Relaxed surfaces of LaSr3Ti4O12 (Im-3)

Miller indices refer to the conventional cell with roughly a = 7.8 Å. A slab's termination, or an adsorbate's site, needn't be the most stable one. Unless it was free, the lattice is the bulk crystal's, which may come from another functional.

A (110) slab (2 La, 24 O, 6 Sr and 8 Ti atoms), relaxed in r2SCAN with the first 16 atoms held:
40
Lattice="6.7803 0 0 -2.2601 6.3925 0 0 0 26.6484" pbc="T T F"
Ti 1.13 1.598 11.923
Sr 4.52 1.598 11.923
O 2.208 3.233 11.89
Sr 0 4.794 11.923
Ti 3.39 4.794 11.923
O -2.208 6.356 11.957
O -0.052 2.35 13.292
O 2.288 5.658 13.292
O 2.233 0.845 13.356
O 4.468 4.006 13.356
O -0.027 4.814 14.628
La 0 0 14.691
Ti 3.39 0 14.691
Ti -1.13 3.196 14.691
Sr 2.26 3.196 14.691
O 4.548 1.579 14.755
O 2.056 1.041 8.141
O 4.224 4.107 8.141
O 0.166 4.677 8.985
Ti 3.233 0.128 9.14
O 4.636 1.516 9.07
Ti 5.478 3.302 9.14
Sr 6.757 0.017 9.173
La 2.235 3.214 9.255
O 0.178 2.288 10.307
O 2.422 5.462 10.307
O 2.447 0.699 10.69
O 4.676 3.853 10.69
O 0.192 2.258 15.881
O 2.456 5.459 15.881
O 2.396 0.65 16.223
O 4.706 3.917 16.223
Sr 4.485 1.623 17.433
Ti 0.958 1.733 17.462
O 2.401 3.096 17.541
Sr -0.036 4.82 17.463
Ti 3.206 4.912 17.462
O -2.15 6.315 17.484
O -0.207 2.541 18.483
O 2.055 5.741 18.483

A (110) slab (2 La, 24 O, 6 Sr and 8 Ti atoms), relaxed in r2SCAN with the first 20 atoms held:
40
Lattice="6.7803 0 0 -2.2601 6.3925 0 0 0 25.3768" pbc="T T F"
O 2.312 0.847 10.618
O 0.027 2.352 10.554
O 4.493 3.93 10.618
O 2.312 5.583 10.554
Ti 1.13 1.598 11.987
Sr 4.52 1.598 11.987
O 2.208 3.233 11.953
Sr 0 4.794 11.987
Ti 3.39 4.794 11.987
O -2.208 6.356 12.021
O 2.233 0.845 13.42
O -0.052 2.35 13.356
O 4.468 4.006 13.42
O 2.288 5.658 13.356
O -0.027 4.814 14.691
La 0 0 14.755
Ti 3.39 0 14.755
O 4.548 1.579 14.819
Ti -1.13 3.196 14.755
Sr 2.26 3.196 14.755
O 0.112 2.511 7.913
O 2.19 5.45 7.913
O 2.256 0.927 7.957
O 4.398 3.957 7.957
Sr 6.727 0.038 8.493
La 2.26 3.197 8.807
Ti -1.129 3.213 9.008
Ti 1.115 6.385 9.008
O 4.558 1.571 9.285
O -0.031 4.816 9.395
O 2.265 0.73 16.333
O 0.004 2.4 16.294
O 4.587 4.014 16.333
O 2.259 5.588 16.294
Sr 4.515 1.602 17.374
Sr 0.034 4.77 17.363
Ti 1.136 1.593 17.543
Ti 3.397 4.791 17.543
O 6.76 0.015 17.803
O 2.281 3.181 17.809

A (100) slab (3 La, 36 O, 9 Sr and 12 Ti atoms), relaxed in r2SCAN with the first 20 atoms held:
60
Lattice="7.8292 0 0 0 7.8292 0 0 0 25.4954" pbc="T T F"
Sr 0 0 11.735
Sr 3.915 0 11.735
O 2.026 1.936 11.735
O 5.803 1.936 11.735
Sr 0 3.915 11.735
La 3.915 3.915 11.735
O 2.026 5.893 11.735
O 5.803 5.893 11.735
O 1.936 3.915 13.623
O 5.893 3.915 13.623
O 0 1.888 13.671
Ti 1.957 1.957 13.692
O 3.915 2.026 13.713
Ti 5.872 1.957 13.692
O 3.915 5.803 13.713
O 0 5.941 13.671
Ti 1.957 5.872 13.692
Ti 5.872 5.872 13.692
O 1.979 0 13.761
O 5.851 0 13.761
O 1.827 1.872 7.778
O 6.003 1.872 7.778
O 1.827 5.957 7.778
O 6.003 5.957 7.778
Sr 3.915 0 8.012
Sr 0 3.915 8.017
Sr 3.915 3.915 8.016
La 0 0 8.079
O 3.915 1.941 9.688
Ti 1.954 1.953 9.746
Ti 5.875 1.953 9.746
Ti 1.954 5.876 9.746
O 3.915 5.888 9.688
Ti 5.875 5.876 9.746
O 1.893 0 9.754
O 5.936 0 9.754
O 0 1.974 9.816
O 2.022 3.915 9.758
O 5.808 3.915 9.758
O 0 5.856 9.816
O 1.935 2.009 15.667
O 5.894 2.009 15.667
Sr 3.915 3.915 15.738
O 1.935 5.82 15.667
O 5.894 5.82 15.667
Sr 3.915 0 15.758
Sr 0 3.915 15.772
La 0 0 15.87
O 1.919 0 17.486
O 5.91 0 17.486
O 0 1.914 17.542
Ti 1.977 1.987 17.506
Ti 5.852 1.987 17.506
Ti 1.977 5.842 17.506
Ti 5.852 5.842 17.506
O 0 5.915 17.542
O 3.915 1.944 17.58
O 1.946 3.915 17.633
O 5.883 3.915 17.633
O 3.915 5.886 17.58

A (211) slab (8 La, 96 O, 24 Sr and 32 Ti atoms), relaxed in r2SCAN with the first 48 atoms held:
160
Lattice="6.7803 0 0 0 22.1443 0 0 0 28.5375" pbc="T T F"
O 6.753 9.673 12.597
O 6.753 20.745 12.597
O 6.753 1.335 12.707
O 0.052 4.137 12.71
O 6.728 6.871 12.673
O 6.753 12.407 12.707
O 0.052 15.209 12.71
O 6.728 17.944 12.673
O 2.288 11.008 13.442
O 2.288 22.081 13.442
Sr 2.26 2.768 13.461
Ti 5.65 2.768 13.461
O 2.233 5.6 13.48
Sr 2.26 8.304 13.461
Ti 5.65 8.304 13.461
Sr 2.26 13.84 13.461
Ti 5.65 13.84 13.461
O 2.233 16.672 13.48
Sr 2.26 19.376 13.461
Ti 5.65 19.376 13.461
O 4.468 1.399 14.213
O 4.548 4.201 14.215
O 4.572 9.737 14.249
O 4.468 12.471 14.213
O 4.548 15.273 14.215
O 4.572 20.809 14.249
O 4.548 6.935 14.325
O 4.548 18.007 14.325
O 0.052 8.27 15.022
O 0.052 19.343 15.022
Sr 0 0 15.059
Ti 3.39 0 15.059
O 6.728 2.802 15.096
La 0 5.536 15.059
Ti 3.39 5.536 15.059
Sr 0 11.072 15.059
Ti 3.39 11.072 15.059
O 6.728 13.874 15.096
La 0 16.608 15.059
Ti 3.39 16.608 15.059
O 2.233 4.137 15.793
O 2.233 15.209 15.793
O 2.208 1.335 15.869
O 2.233 6.871 15.904
O 2.312 9.673 15.906
O 2.208 12.407 15.869
O 2.233 17.944 15.904
O 2.312 20.745 15.906
O 0.115 5.575 7.607
O 0.121 16.639 7.61
O 0.013 1.352 8.12
O 0.03 20.826 8.13
Sr 2.096 22.136 8.527
Ti 5.806 0.018 8.67
Sr 2.233 11.043 8.7
O 2.116 3.148 8.828
La 2.114 5.438 8.787
Ti 5.61 5.511 8.82
O 1.978 8.402 8.842
Ti 5.625 16.581 8.833
La 2.118 16.675 8.789
O 2.159 18.994 8.777
O 1.962 13.857 8.871
Ti 5.501 11.049 8.982
O 4.629 4.054 9.249
O 4.446 15.216 9.183
O 4.376 6.816 9.265
O 4.559 9.551 9.254
O 4.375 12.418 9.274
O 4.241 1.255 9.373
O 4.613 17.989 9.379
O 4.34 20.815 9.414
Ti 3.358 2.692 10.093
Ti 3.245 8.289 10.105
O 0.141 11.121 10.107
Ti 3.256 13.859 10.112
Ti 3.341 19.441 10.087
Sr 6.762 2.656 10.195
O 6.779 5.552 10.236
O 0.025 16.473 10.233
Sr 6.751 19.498 10.168
O 6.522 0.051 10.436
Sr 6.739 8.27 10.397
Sr 0.002 13.842 10.431
O 2.175 20.798 10.953
O 2.181 1.423 11.067
O 2.374 4.302 11.095
O 2.217 6.956 11.059
O 2.402 9.797 11.059
O 2.347 15.278 11.083
O 2.275 17.923 11.087
O 2.322 12.471 11.162
O 4.558 2.713 11.784
O 4.528 8.325 11.835
O 4.611 13.779 11.78
La 4.46 22.132 11.788
Ti 1.101 -0.002 11.889
Ti 1.169 5.507 11.93
Sr 4.488 5.524 11.928
Ti 1.167 11.072 11.909
Ti 1.167 16.646 11.929
Sr 4.476 16.661 11.925
O 4.463 19.432 11.86
La 4.43 11.087 12.004
Ti 1.082 2.785 16.612
Sr 4.57 2.786 16.59
Ti 1.097 8.304 16.616
Sr 4.577 8.307 16.608
Ti 1.083 13.856 16.613
Sr 4.575 13.87 16.6
Ti 1.096 19.375 16.614
Sr 4.576 19.393 16.599
O 4.535 5.467 16.654
O 4.534 16.54 16.655
O 4.445 0.025 16.772
O 4.458 11.099 16.758
O 0.081 4.244 17.391
O 6.687 7.011 17.435
O 0.045 9.778 17.362
O 0.078 15.317 17.391
O 6.689 18.084 17.434
O 0.045 20.851 17.369
O 6.715 1.484 17.512
O 6.718 12.558 17.508
La 2.248 0.008 18.064
Sr 2.331 5.512 18.143
La 2.253 11.081 18.062
Sr 2.33 16.591 18.141
O 2.322 2.709 18.266
O 2.27 8.39 18.313
O 2.322 13.786 18.266
O 2.272 19.463 18.314
Ti 5.791 5.538 18.438
Ti 5.768 11.062 18.428
Ti 5.792 16.612 18.439
Ti 5.769 22.135 18.436
O 4.733 4 19.176
O 4.419 6.738 19.21
O 4.738 9.552 19.218
O 4.737 15.07 19.176
O 4.419 17.808 19.215
O 4.743 20.622 19.228
O 4.427 1.159 19.336
O 4.423 12.23 19.324
O 0.398 0.03 19.628
O 0.4 11.1 19.619
Ti 3.513 2.718 19.698
O 0.289 5.623 19.677
Ti 3.502 8.256 19.699
Ti 3.513 13.791 19.697
O 0.29 16.698 19.677
Ti 3.504 19.327 19.7
Sr 0.231 2.788 19.881
Sr 0.24 8.284 19.917
Sr 0.234 13.862 19.88
Sr 0.24 19.358 19.919
O 2.376 2.891 20.98
O 2.402 8.317 21.021
O 2.378 13.957 20.981
O 2.403 19.388 21.021
